Relaxed crystal structures

NiPd3 (Cmmm), relaxed in r2SCAN:
{"group": "Cmmm", "cell": {"a": 7.621, "b": 5.41, "c": 2.744}, "sites": [["Ni", "2a", 0, 0, 0], ["Pd", "2b", 0.5, 0, 0], ["Pd", "4f", 0.25, 0.25, 0.5]]}

NiAu3 (P4/nmm), relaxed in r2SCAN:
{"group": "P4/nmm", "origin": 2, "cell": {"a": 2.898, "c": 15.056}, "sites": [["Ni", "2c", 0.25, 0.25, 0.0407], ["Au", "2c", 0.25, 0.25, 0.8472], ["Au", "2c", 0.25, 0.25, 0.2924], ["Au", "2c", 0.25, 0.25, 0.5691]]}

NiAg3 (P4/nmm), relaxed in r2SCAN:
{"group": "P4/nmm", "origin": 2, "cell": {"a": 2.878, "c": 30.094}, "sites": [["Ni", "2c", 0.25, 0.25, 0.0217], ["Ni", "2c", 0.25, 0.25, 0.937], ["Ag", "2c", 0.25, 0.25, 0.1209], ["Ag", "2c", 0.25, 0.25, 0.8103], ["Ag", "2c", 0.25, 0.25, 0.2586], ["Ag", "2c", 0.25, 0.25, 0.6724], ["Ag", "2c", 0.25, 0.25, 0.3966], ["Ag", "2c", 0.25, 0.25, 0.5345]]}

Co3Ni (P63/mmc), relaxed in PBEsol:
{"group": "P6_3/mmc", "cell": {"a": 4.911, "c": 3.97}, "sites": [["Co", "6h", 0.8344, 0.6688, 0.25], ["Ni", "2c", "1/3", "2/3", 0.25]]}
